Relaxed crystal structures

CsTb5S8 (C2/m), relaxed in r2SCAN+rVV10:
{"group": "C2/m", "cell": {"a": 20.396, "b": 3.997, "c": 9.594, "beta": 103.48}, "sites": [["Cs", "2a", 0, 0, 0], ["Tb", "2d", 0, 0.5, 0.5], ["Tb", "4i", 0.1564, 0, 0.4452], ["Tb", "4i", 0.2008, 0, 0.8408], ["S", "4i", 0.0781, 0, 0.6453], ["S", "4i", 0.2736, 0, 0.3563], ["S", "4i", 0.3292, 0, 0.0008], ["S", "4i", 0.418, 0, 0.6907]]}

CuGa5S8 (P-42m), relaxed in r2SCAN+rVV10:
{"group": "P-42m", "cell": {"a": 5.174, "c": 10.582}, "sites": [["Cu", "1a", 0, 0, 0], ["Ga", "1b", 0.5, 0.5, 0.5], ["Ga", "4m", 0, 0.5, 0.2452], ["S", "4n", 0.2575, 0.2575, 0.122], ["S", "4n", 0.2378, 0.2378, 0.6173]]}

AgGa5S8 (P-42m), relaxed in r2SCAN+rVV10:
{"group": "P-42m", "cell": {"a": 5.18, "c": 11.134}, "sites": [["Ag", "1a", 0, 0, 0], ["Ga", "1b", 0.5, 0.5, 0.5], ["Ga", "4m", 0, 0.5, 0.2584], ["S", "4n", 0.2664, 0.2664, 0.1425], ["S", "4n", 0.2368, 0.2368, 0.6107]]}

LiGa5S8 (C2), relaxed in r2SCAN+rVV10:
{"group": "C2", "cell": {"a": 7.469, "b": 10.352, "c": 7.492, "beta": 90.43}, "sites": [["Li", "2a", 0, 0, 0], ["Ga", "2a", 0, 0.5163, 0], ["Ga", "2b", 0, 0.5042, 0.5], ["Ga", "2b", 0, 0.9889, 0.5], ["Ga", "4c", 0.2367, 0.7532, 0.2471], ["S", "4c", 0.0008, 0.3752, 0.2488], ["S", "4c", 0.0147, 0.8685, 0.7454], ["S", "4c", 0.2454, 0.1299, 0.4926], ["S", "4c", 0.251, 0.1358, 0.0035]]}

NaGa5S8 (P-42m), relaxed in r2SCAN+rVV10:
{"group": "P-42m", "cell": {"a": 5.162, "c": 11.914}, "sites": [["Na", "1a", 0, 0, 0], ["Ga", "1b", 0.5, 0.5, 0.5], ["Ga", "4m", 0, 0.5, 0.2731], ["S", "4n", 0.2587, 0.2587, 0.1646], ["S", "4n", 0.2372, 0.2372, 0.6041]]}

NaGa5S8 (Cmc21), relaxed in r2SCAN+rVV10:
{"group": "Cmc2_1", "cell": {"a": 7.29, "b": 7.24, "c": 23.358}, "sites": [["Na", "4a", 0, 0.1295, 0], ["Ga", "4a", 0, 0.368, 0.2411], ["Ga", "8b", 0.2431, 0.3777, 0.6243], ["Ga", "8b", 0.2497, 0.3802, 0.8569], ["S", "4a", 0, 0.1099, 0.1849], ["S", "4a", 0, 0.1263, 0.4119], ["S", "4a", 0, 0.3649, 0.6881], ["S", "4a", 0, 0.3866, 0.9122], ["S", "8b", 0.2367, 0.1302, 0.7934], ["S", "8b", 0.2471, 0.1275, 0.5674]]}

NaGa5S8 (P-4), relaxed in r2SCAN+rVV10:
{"group": "P-4", "cell": {"a": 5.419, "c": 10.285}, "sites": [["Na", "1a", 0, 0, 0], ["Ga", "1b", 0, 0, 0.5], ["Ga", "1c", 0.5, 0.5, 0], ["Ga", "1d", 0.5, 0.5, 0.5], ["Ga", "2g", 0, 0.5, 0.2387], ["S", "4h", 0.2812, 0.2633, 0.144], ["S", "4h", 0.7532, 0.7524, 0.6265]]}

AgGa5S8 (P-4), relaxed in r2SCAN+rVV10:
{"group": "P-4", "cell": {"a": 5.344, "c": 10.31}, "sites": [["Ag", "1a", 0, 0, 0], ["Ga", "1b", 0, 0, 0.5], ["Ga", "1c", 0.5, 0.5, 0], ["Ga", "1d", 0.5, 0.5, 0.5], ["Ga", "2g", 0, 0.5, 0.2357], ["S", "4h", 0.2794, 0.2538, 0.1406], ["S", "4h", 0.7549, 0.7494, 0.6283]]}

CuGa5S8 (P-4), relaxed in r2SCAN:
{"group": "P-4", "cell": {"a": 5.273, "c": 10.365}, "sites": [["Cu", "1a", 0, 0, 0], ["Ga", "1b", 0, 0, 0.5], ["Ga", "1c", 0.5, 0.5, 0], ["Ga", "1d", 0.5, 0.5, 0.5], ["Ga", "2g", 0, 0.5, 0.2317], ["S", "4h", 0.2618, 0.2394, 0.129], ["S", "4h", 0.7548, 0.7467, 0.6301]]}

AgAl5S8 (P-42m), relaxed in r2SCAN+rVV10:
{"group": "P-42m", "cell": {"a": 5.179, "c": 11.104}, "sites": [["Ag", "1a", 0, 0, 0], ["Al", "1b", 0.5, 0.5, 0.5], ["Al", "4m", 0, 0.5, 0.259], ["S", "4n", 0.2633, 0.2633, 0.1466], ["S", "4n", 0.2418, 0.2418, 0.6122]]}

AgAl5S8 (R-3m), relaxed in r2SCAN+rVV10:
{"group": "R-3m", "cell": {"a": 7.119, "c": 35.139}, "sites": [["Ag", "6c", 0, 0, 0.0651], ["Al", "6c", 0, 0, 0.5634], ["Al", "6c", 0, 0, 0.2569], ["Al", "9e", 0.5, 0, 0], ["Al", "9d", 0.5, 0, 0.5], ["S", "6c", 0, 0, 0.1344], ["S", "6c", 0, 0, 0.6269], ["S", "18h", 0.8181, 0.1819, 0.0376], ["S", "18h", 0.8236, 0.1764, 0.5419]]}

AgAl5S8 (Pmma), relaxed in r2SCAN+rVV10:
{"group": "Pmma", "cell": {"a": 7.106, "b": 7.111, "c": 10.163}, "sites": [["Ag", "2e", 0.25, 0, 0.878], ["Al", "2f", 0.25, 0.5, 0.6274], ["Al", "2c", 0, 0, 0.5], ["Al", "2b", 0, 0.5, 0], ["Al", "4k", 0.25, 0.2424, 0.2517], ["S", "4i", 0.5244, 0, 0.7286], ["S", "4k", 0.25, 0.2771, 0.0213], ["S", "4j", 0.5122, 0.5, 0.7527], ["S", "4k", 0.25, 0.2398, 0.4964]]}
